Relaxed structures: I-42m Cu2HgSiTe4(103) on R-3m Ba3Nb2O8(01-15)

1 cell of Cu2HgSiTe4(103) on 1 of Ba3Nb2O8(01-15), with [010] along [2-1-10]; the film is strained by +2.8% and −1.9% in the plane and +0.1% along its normal. The learned potential PET-MAD placed the film on the substrate, for up to three pairs of terminations. DFT then relaxed up to 6 Å on each side of the interface, with the rest of the substrate held and the rest of the film rigid, and the same atoms of each slab alone.

The interface (18 Ba, 14 Cu, 7 Hg, 12 Nb, 48 O, 7 Si and 28 Te atoms), relaxed in r2SCAN+rVV10:
134
Lattice="6.0061 0 0 -3.003 11.2157 0 0 0 56" pbc="T T F"
O 5.446 1.07 6.744
O 4.572 4.499 6.931
O 1.703 4.221 7.194
O 2.743 9.28 7.388
Ba 3.323 2.288 7.839
Ba 3.075 6.523 7.803
Nb 0.086 4.66 7.933
Nb 2.984 11.062 7.955
Ba 0.101 9.059 8.122
O 0.213 6.502 8.266
O 1.752 0.112 8.541
O 4.758 0.196 9.309
O -0.26 3.798 9.541
O -1.627 8.283 9.983
O 2.896 5.455 10.061
O 1.304 8.54 10.328
O 2.925 2.377 10.582
Nb 2.972 8.651 11.141
Ba -0.031 1.906 11.244
Ba -0.015 6.319 11.226
Nb 2.993 4.097 11.306
Ba -0.054 10.879 11.266
O 3.205 10.375 11.781
O 1.495 4.31 12.367
O 4.511 4.31 12.367
O 3.003 7.5 12.574
O 0 9.221 13.21
O 1.495 1.195 13.417
O 4.511 1.195 13.417
O 0 6.311 14.01
Nb 3.003 1.472 14.452
Ba 0 3.65 14.531
Ba 3.003 10.37 14.542
Ba 3.003 5.875 14.553
Nb 0 8.054 14.632
O 3.003 3.214 15.074
O -1.508 8.33 15.667
O 1.508 8.33 15.667
O 3.003 0.304 15.874
O 0 2.025 16.51
O 1.508 5.215 16.717
O 4.498 5.215 16.717
O 3.003 10.332 17.31
Ba 3.003 3.175 17.842
Nb 0 5.492 17.752
Ba 3.003 7.67 17.831
Nb 0 0.858 17.932
Ba 0 9.896 17.853
O 0 7.234 18.374
O 1.508 1.135 18.967
O 4.498 1.135 18.967
O 0 4.325 19.174
O 3.003 6.046 19.81
O -1.495 9.236 20.017
O 1.495 9.236 20.017
O 3.128 3.149 20.623
Ba 2.971 0.429 21.126
Ba -0.043 2.726 21.124
Ba 0.002 7.204 21.137
Nb 2.999 9.442 21.078
Nb 2.999 4.895 21.243
O -2.967 11.166 21.807
O 1.365 5.018 22.117
O 4.545 5.181 22.221
O 3.05 8.09 22.334
O 0.225 9.688 22.745
O 1.732 1.968 23.222
O 4.585 2.153 23.701
O 0.181 7.053 24.166
Ba -0.013 4.51 24.311
Nb 2.944 2.558 24.446
Nb 0.141 8.899 24.405
Ba 0.116 0.103 24.54
O 2.983 4.357 24.46
Ba 3.086 7.092 24.672
O -1.492 9.244 25.157
O 1.664 9.29 25.358
O 1.27 2.739 25.924
Te 3.378 0.683 26.786
Si 2.012 2.712 27.371
Te 3.473 4.786 27.698
Te -2.19 8.928 28.342
Cu 2.406 6.872 28.63
Hg 2.234 11.13 28.995
Te 0.549 2.405 29.404
Cu -1.064 4.377 29.741
Te 0.353 6.505 29.99
Si -1.001 8.608 30.551
Te 0.38 10.699 31.113
Cu 2.007 1.649 31.368
Te 3.583 3.63 31.769
Hg 2.019 5.954 32.218
Te 3.609 8.266 32.659
Cu 2.018 10.242 33.051
Te 0.356 1.219 33.278
Si 4.996 3.301 33.86
Te 0.367 5.372 34.448
Cu -0.989 7.558 34.681
Te 0.597 9.538 35.065
Hg 2.016 0.651 35.512
Te 3.609 2.972 35.968
Cu 2.018 4.949 36.361
Te 3.359 7.141 36.588
Si 1.993 9.223 37.17
Te 0.367 0.078 37.757
Cu 5.017 2.264 37.99
Te 0.597 4.244 38.374
Hg -0.987 6.573 38.822
Te 0.606 8.894 39.278
Cu -0.985 10.87 39.671
Te 3.359 1.847 39.898
Si 1.993 3.929 40.479
Te 3.37 6 41.067
Cu 2.014 8.186 41.3
Te -2.406 10.166 41.684
Hg 5.019 1.279 42.131
Te 0.606 3.6 42.588
Cu -0.985 5.577 42.981
Te 0.356 7.769 43.208
Si -1.01 9.851 43.789
Te 3.369 0.704 44.359
Cu 1.997 2.871 44.621
Te 3.615 4.834 45.006
Hg 2.027 7.15 45.471
Te -2.469 9.556 45.846
Cu 4.803 0.227 46.444
Te 0.34 2.399 46.518
Si -0.954 4.548 47.11
Cu -0.505 9.361 47.376
Te 0.178 6.792 47.646
Hg 2.505 1.693 48.177
Cu 2.089 5.589 48.529
Te 0.989 10.71 48.765
Te 3.838 4.078 49.258

The strained slab of I-42m Cu2HgSiTe4(103) alone (14 Cu, 7 Hg, 7 Si and 28 Te atoms), relaxed in r2SCAN+rVV10:
56
Lattice="6.0061 0 0 -3.003 11.2157 0 0 0 35.84" pbc="T T F"
Te 3.362 0.757 6.642
Te 3.489 4.849 7.488
Si 2.463 2.651 7.815
Te -2.237 8.893 8.284
Cu 2.41 6.805 8.635
Hg 2.052 11.053 8.733
Te 0.527 2.368 9.326
Cu -1.118 4.352 9.6
Te 0.308 6.479 9.922
Si -1.016 8.612 10.476
Te 0.379 10.682 11.049
Cu 1.992 1.616 11.302
Te 3.568 3.614 11.691
Hg 1.996 5.949 12.134
Te 3.598 8.244 12.585
Cu 2.007 10.221 12.978
Te 0.345 1.197 13.205
Si 4.985 3.279 13.786
Te 0.356 5.35 14.374
Cu -1 7.536 14.607
Te 0.586 9.516 14.991
Hg 2.005 0.629 15.438
Te 3.598 2.95 15.895
Cu 2.007 4.927 16.288
Te 3.348 7.119 16.514
Si 1.982 9.201 17.096
Te 0.356 0.056 17.684
Cu 5.006 2.243 17.917
Te 0.586 4.222 18.301
Hg -0.998 6.551 18.748
Te 0.595 8.872 19.205
Cu -0.996 10.849 19.597
Te 3.348 1.825 19.824
Si 1.982 3.907 20.406
Te 3.359 5.978 20.994
Cu 2.003 8.164 21.227
Te -2.417 10.144 21.611
Hg 5.008 1.258 22.058
Te 0.595 3.578 22.515
Cu -0.996 5.555 22.907
Te 0.345 7.747 23.134
Si -1.021 9.829 23.715
Te 3.358 0.682 24.285
Cu 1.986 2.85 24.547
Te 3.604 4.812 24.933
Hg 2.016 7.128 25.397
Te -2.48 9.535 25.772
Cu 4.792 0.206 26.371
Te 0.329 2.377 26.444
Si -0.965 4.526 27.037
Cu -0.516 9.339 27.302
Te 0.167 6.77 27.572
Hg 2.494 1.672 28.104
Cu 2.078 5.567 28.455
Te 0.978 10.688 28.692
Te 3.827 4.056 29.184

The interface (18 Ba, 14 Cu, 7 Hg, 12 Nb, 48 O, 7 Si and 28 Te atoms), relaxed in r2SCAN+rVV10:
134
Lattice="6.0061 0 0 -3.003 11.2157 0 0 0 56" pbc="T T F"
O 5.446 1.07 6.623
O 4.572 4.499 6.81
O 1.703 4.221 7.073
O 2.743 9.28 7.267
Ba 3.323 2.288 7.718
Ba 3.075 6.523 7.682
Nb 0.086 4.66 7.812
Nb 2.984 11.062 7.835
Ba 0.101 9.059 8.001
O 0.213 6.502 8.145
O 1.752 0.112 8.42
O 4.758 0.196 9.188
O -0.26 3.798 9.42
O 2.896 5.455 9.94
O -1.627 8.283 9.862
O 1.304 8.54 10.207
O 2.925 2.377 10.461
Nb 2.972 8.651 11.02
Ba -0.031 1.906 11.123
Ba -0.015 6.319 11.106
Ba -0.054 10.879 11.145
Nb 2.993 4.097 11.185
O 3.205 10.375 11.66
O 1.495 4.31 12.246
O 4.511 4.31 12.246
O 3.003 7.5 12.453
O 0 9.221 13.089
O 1.495 1.195 13.296
O 4.511 1.195 13.296
O 0 6.311 13.889
Nb 3.003 1.472 14.331
Ba 0 3.65 14.41
Ba 3.003 5.875 14.432
Ba 3.003 10.37 14.421
Nb 0 8.054 14.511
O 3.003 3.214 14.953
O -1.508 8.33 15.546
O 1.508 8.33 15.546
O 3.003 0.304 15.753
O 0 2.025 16.389
O 1.508 5.215 16.596
O 4.498 5.215 16.596
O 3.003 10.332 17.189
Nb 0 5.492 17.631
Ba 3.003 3.175 17.721
Ba 3.003 7.67 17.71
Ba 0 9.896 17.732
Nb 0 0.858 17.811
O 0 7.234 18.253
O 1.508 1.135 18.846
O 4.498 1.135 18.846
O 0 4.325 19.053
O 3.003 6.046 19.689
O -1.495 9.236 19.896
O 1.495 9.236 19.896
O 3.177 3.187 20.513
Nb 2.996 9.475 20.936
Ba 2.99 0.452 20.993
Ba -0.062 2.698 20.983
Nb 2.968 4.916 21.143
Ba -0.004 7.253 21.075
O 5.955 0.013 21.557
O 1.33 5.045 21.999
O 4.346 5.314 22.333
O 2.922 8.259 22.318
O -0.171 9.768 22.73
O 1.638 2.165 22.976
O 4.642 2.204 23.417
O 0.347 7.104 23.957
Nb 2.973 2.355 24.232
Ba 0.053 4.438 24.237
Ba -2.745 11.155 24.202
Nb 0.027 8.901 24.354
Ba 3.008 6.871 24.506
O 2.764 4.052 24.993
O -1.617 8.96 25.143
O 2.613 0.858 25.243
O 1.436 9.58 25.362
Cu 0.751 11.06 26.596
Te 5.408 1.726 27.049
Te -0.505 6.285 27.442
Hg 3.98 4.069 27.89
Te -0.873 10.339 28.376
Cu -1.851 8.028 28.634
Si 0.789 1.198 29.06
Te 2.006 3.377 29.673
Cu 0.56 5.559 29.68
Te 2.28 7.455 30.2
Hg 0.717 9.804 30.645
Te 5.32 0.902 31.122
Cu 3.73 2.893 31.514
Te -0.925 5.076 31.725
Si 3.698 7.14 32.309
Te -0.931 9.21 32.897
Cu 0.716 0.181 33.13
Te 2.302 2.16 33.514
Hg 0.718 4.49 33.961
Te 2.31 6.811 34.418
Cu 0.72 8.787 34.811
Te 2.061 10.98 35.038
Si 3.698 1.846 35.619
Te -0.931 3.916 36.207
Cu 3.719 6.103 36.44
Te -0.701 8.082 36.824
Hg -2.285 10.412 37.271
Te 2.311 1.517 37.728
Cu 0.72 3.493 38.121
Te 2.061 5.686 38.347
Si 0.695 7.768 38.929
Te 2.072 9.838 39.517
Cu 3.719 0.809 39.75
Te -0.701 2.788 40.134
Hg 3.721 5.118 40.581
Te -0.693 7.439 41.038
Cu -2.284 9.415 41.43
Te 2.061 0.392 41.657
Si 0.695 2.474 42.239
Te 2.072 4.544 42.827
Cu 0.716 6.731 43.06
Te 2.302 8.71 43.444
Hg 0.718 11.04 43.891
Te 5.295 2.144 44.336
Cu 3.705 4.12 44.748
Te -0.905 6.271 44.991
Si 3.718 8.343 45.537
Te -0.982 10.474 46.087
Cu 0.582 1.386 46.437
Te 2.229 3.378 46.721
Hg 0.775 5.918 47.326
Cu 1.139 10.167 47.378
Te 2.512 8.076 47.731
Si 4.165 3.085 48.227
Te 5.208 0.901 48.565
Te -0.966 5.008 49.378

The strained slab of I-42m Cu2HgSiTe4(103) alone (14 Cu, 7 Hg, 7 Si and 28 Te atoms), relaxed in r2SCAN+rVV10:
56
Lattice="6.0061 0 0 -3.003 11.2157 0 0 0 35.84" pbc="T T F"
Te 5.516 1.676 6.659
Te -0.379 6.223 7.163
Cu 3.787 0.146 7.361
Hg 4.158 4.028 7.752
Te -1.12 10.168 8.244
Cu -1.811 7.645 8.543
Si 0.737 1.202 8.809
Te 2.025 3.346 9.427
Cu 0.5 5.516 9.458
Te 2.229 7.401 10.048
Hg 0.712 9.809 10.442
Te 5.306 0.903 10.914
Cu 3.697 2.871 11.308
Te -0.939 5.04 11.538
Si 3.688 7.117 12.117
Te -0.941 9.187 12.705
Cu 0.706 0.158 12.938
Te 2.293 2.138 13.322
Hg 0.708 4.467 13.769
Te 2.301 6.787 14.226
Cu 0.71 8.764 14.618
Te 2.051 10.957 14.845
Si 3.688 1.823 15.427
Te -0.941 3.893 16.015
Cu 3.709 6.08 16.248
Te -0.71 8.059 16.632
Hg -2.295 10.389 17.079
Te 2.301 1.494 17.535
Cu 0.71 3.47 17.928
Te 2.051 5.663 18.155
Si 0.685 7.745 18.737
Te 2.062 9.815 19.324
Cu 3.709 0.786 19.558
Te -0.71 2.766 19.942
Hg 3.711 5.095 20.389
Te -0.702 7.416 20.845
Cu -2.293 9.392 21.238
Te 2.051 0.369 21.465
Si 0.685 2.451 22.046
Te 2.062 4.521 22.634
Cu 0.706 6.708 22.867
Te 2.293 8.687 23.251
Hg 0.708 11.017 23.698
Te 5.285 2.121 24.144
Cu 3.696 4.097 24.555
Te -0.914 6.248 24.799
Si 3.709 8.32 25.345
Te -0.992 10.451 25.895
Cu 0.573 1.363 26.245
Te 2.22 3.355 26.528
Hg 0.765 5.895 27.133
Cu 1.129 10.144 27.185
Te 2.503 8.053 27.539
Si 4.156 3.062 28.035
Te 5.199 0.878 28.372
Te -0.975 4.986 29.185
